Relaxed structures: P4/nmm TaMoN(001) on F-43m TbNiSb(110)

6 cells of TaMoN(001) on 2 of TbNiSb(110), with [100] along [001]; the film is strained by +2.8% and −3.1% in the plane and +0.2% along its normal. The learned potential PET-MAD placed the film on the substrate, for up to three pairs of terminations. DFT then relaxed up to 6 Å on each side of the interface, with the rest of the substrate held and the rest of the film rigid, and the same atoms of each slab alone.

The interface (24 Mo, 24 N, 20 Ni, 20 Sb, 24 Ta and 20 Tb atoms), relaxed in r2SCAN+rVV10:
132
Lattice="0 6.3159 0 -8.932 0 0 0 0 50.4" pbc="T T F"
Sb -6.699 0.065 7.024
Sb -2.233 0.065 7.024
Tb -6.702 3.202 7.085
Tb -2.236 3.202 7.085
Ni -4.47 1.513 7.276
Ni -0.004 1.513 7.276
Sb -4.468 3.17 9.309
Sb -0.002 3.17 9.309
Ni -6.699 4.714 9.326
Ni -2.233 4.714 9.326
Tb -4.466 6.309 9.332
Tb 0.001 6.309 9.332
Sb -6.699 0 11.558
Sb -2.233 0 11.558
Ni -4.466 1.579 11.558
Ni 0 1.579 11.558
Tb -6.699 3.158 11.558
Tb -2.233 3.158 11.558
Tb -4.466 0 13.791
Tb 0 0 13.791
Sb -4.466 3.158 13.791
Sb 0 3.158 13.791
Ni -6.699 4.737 13.791
Ni -2.233 4.737 13.791
Sb -6.699 0 16.024
Sb -2.233 0 16.024
Ni -4.466 1.579 16.024
Ni 0 1.579 16.024
Tb -6.699 3.158 16.024
Tb -2.233 3.158 16.024
Tb -4.466 0 18.257
Tb 0 0 18.257
Sb -4.466 3.158 18.257
Sb 0 3.158 18.257
Ni -6.699 4.737 18.257
Ni -2.233 4.737 18.257
Sb -6.699 0 20.49
Sb -2.233 0 20.49
Ni -4.466 1.579 20.49
Ni 0 1.579 20.49
Tb -6.699 3.158 20.49
Tb -2.233 3.158 20.49
Tb -4.465 -0.001 22.72
Tb -0.001 0 22.72
Sb -8.921 3.161 22.721
Sb -4.477 3.161 22.721
Ni -6.699 4.739 22.691
Ni -2.233 4.736 22.714
Sb -6.699 0.109 24.93
Ni -4.455 1.58 24.949
Ni -0.01 1.58 24.948
Tb -2.232 3.141 24.919
Tb -6.699 3.268 25.006
Sb -2.232 6.301 24.968
Sb -4.42 3.121 27.12
Sb -0.044 3.122 27.12
Ni -2.232 4.748 27.151
Tb -4.46 0.014 27.27
Tb -0.004 0.014 27.27
Ni -6.698 3.964 27.941
N -6.699 0.436 29.692
N -3.75 0.426 29.661
N -0.716 0.427 29.662
N -6.699 3.574 29.823
Ta -2.233 5.177 29.84
N -3.707 3.595 29.895
N -0.758 3.595 29.895
Ta -8.213 2.035 29.999
Ta -5.185 2.035 29.998
Ta -2.233 2.027 30.034
Ta -8.185 5.121 30.105
Ta -5.213 5.121 30.105
Mo -3.71 0.434 31.882
Mo -0.755 0.434 31.882
Mo -6.699 0.453 31.9
Mo -6.699 3.587 31.981
Mo -3.71 3.586 31.994
Mo -0.755 3.586 31.994
Mo -8.189 2.004 33.416
Mo -5.208 2.004 33.416
Mo -2.233 1.996 33.418
Mo -8.189 5.186 33.415
Mo -5.208 5.186 33.415
Mo -2.233 5.18 33.425
Ta -6.699 0.434 35.267
Ta -3.722 0.434 35.267
Ta -0.744 0.434 35.267
Ta -6.699 3.592 35.267
Ta -3.722 3.592 35.267
Ta -0.744 3.592 35.267
N -8.188 2.013 35.603
N -5.21 2.013 35.603
N -2.233 2.013 35.603
N -8.188 5.17 35.603
N -5.21 5.17 35.603
N -2.233 5.17 35.603
N -6.699 0.433 37.521
N -3.721 0.433 37.521
N -0.744 0.433 37.521
N -6.699 3.591 37.521
N -3.721 3.591 37.521
N -0.744 3.591 37.521
Ta -8.188 2.013 37.856
Ta -5.21 2.013 37.856
Ta -2.233 2.013 37.856
Ta -8.188 5.171 37.856
Ta -5.21 5.171 37.856
Ta -2.233 5.171 37.856
Mo -6.703 0.43 39.696
Mo -3.725 0.43 39.696
Mo -0.748 0.43 39.696
Mo -6.703 3.588 39.696
Mo -3.725 3.588 39.696
Mo -0.748 3.588 39.696
Mo -8.19 2.009 41.183
Mo -5.213 2.009 41.183
Mo -2.236 2.009 41.183
Mo -8.19 5.167 41.183
Mo -5.213 5.167 41.183
Mo -2.236 5.167 41.183
Ta -6.7 0.428 43.017
Ta -3.723 0.428 43.017
Ta -0.746 0.428 43.017
Ta -6.7 3.586 43.017
Ta -3.723 3.586 43.017
Ta -0.746 3.586 43.017
N -8.19 2.006 43.378
N -5.212 2.006 43.378
N -2.235 2.006 43.378
N -8.19 5.165 43.378
N -5.212 5.165 43.378
N -2.235 5.165 43.378

The strained slab of P4/nmm TaMoN(001) alone (24 Mo, 24 N and 24 Ta atoms), relaxed in r2SCAN+rVV10:
72
Lattice="0 6.3159 0 -8.932 0 0 0 0 26.88" pbc="T T F"
N -6.697 0.448 6.604
N -3.72 0.448 6.604
N -0.743 0.448 6.604
N -6.697 3.606 6.604
N -3.72 3.606 6.604
N -0.743 3.606 6.604
Ta -8.186 2.027 6.989
Ta -5.208 2.027 6.989
Ta -2.231 2.027 6.989
Ta -8.186 5.185 6.989
Ta -5.208 5.185 6.989
Ta -2.231 5.185 6.989
Mo -6.697 0.448 8.8
Mo -3.72 0.448 8.8
Mo -0.743 0.448 8.8
Mo -6.697 3.606 8.8
Mo -3.72 3.606 8.8
Mo -0.743 3.606 8.8
Mo -8.186 2.027 10.305
Mo -5.209 2.027 10.305
Mo -2.231 2.027 10.305
Mo -8.186 5.185 10.305
Mo -5.209 5.185 10.305
Mo -2.231 5.185 10.305
Ta -6.697 0.448 12.146
Ta -3.72 0.448 12.146
Ta -0.743 0.448 12.146
Ta -6.697 3.606 12.146
Ta -3.72 3.606 12.146
Ta -0.743 3.606 12.146
N -8.186 2.027 12.481
N -5.208 2.027 12.481
N -2.231 2.027 12.481
N -8.186 5.185 12.481
N -5.208 5.185 12.481
N -2.231 5.185 12.481
N -6.697 0.448 14.4
N -3.72 0.448 14.4
N -0.743 0.448 14.4
N -6.697 3.606 14.4
N -3.72 3.606 14.4
N -0.743 3.606 14.4
Ta -8.186 2.027 14.735
Ta -5.209 2.027 14.735
Ta -2.231 2.027 14.735
Ta -8.186 5.185 14.735
Ta -5.209 5.185 14.735
Ta -2.231 5.185 14.735
Mo -6.701 0.444 16.574
Mo -3.724 0.444 16.574
Mo -0.747 0.444 16.574
Mo -6.701 3.602 16.574
Mo -3.724 3.602 16.574
Mo -0.747 3.602 16.574
Mo -8.189 2.023 18.062
Mo -5.212 2.023 18.062
Mo -2.234 2.023 18.062
Mo -8.189 5.181 18.062
Mo -5.212 5.181 18.062
Mo -2.234 5.181 18.062
Ta -6.699 0.442 19.896
Ta -3.721 0.442 19.896
Ta -0.744 0.442 19.896
Ta -6.699 3.6 19.896
Ta -3.721 3.6 19.896
Ta -0.744 3.6 19.896
N -8.188 2.021 20.256
N -5.211 2.021 20.256
N -2.233 2.021 20.256
N -8.188 5.179 20.256
N -5.211 5.179 20.256
N -2.233 5.179 20.256
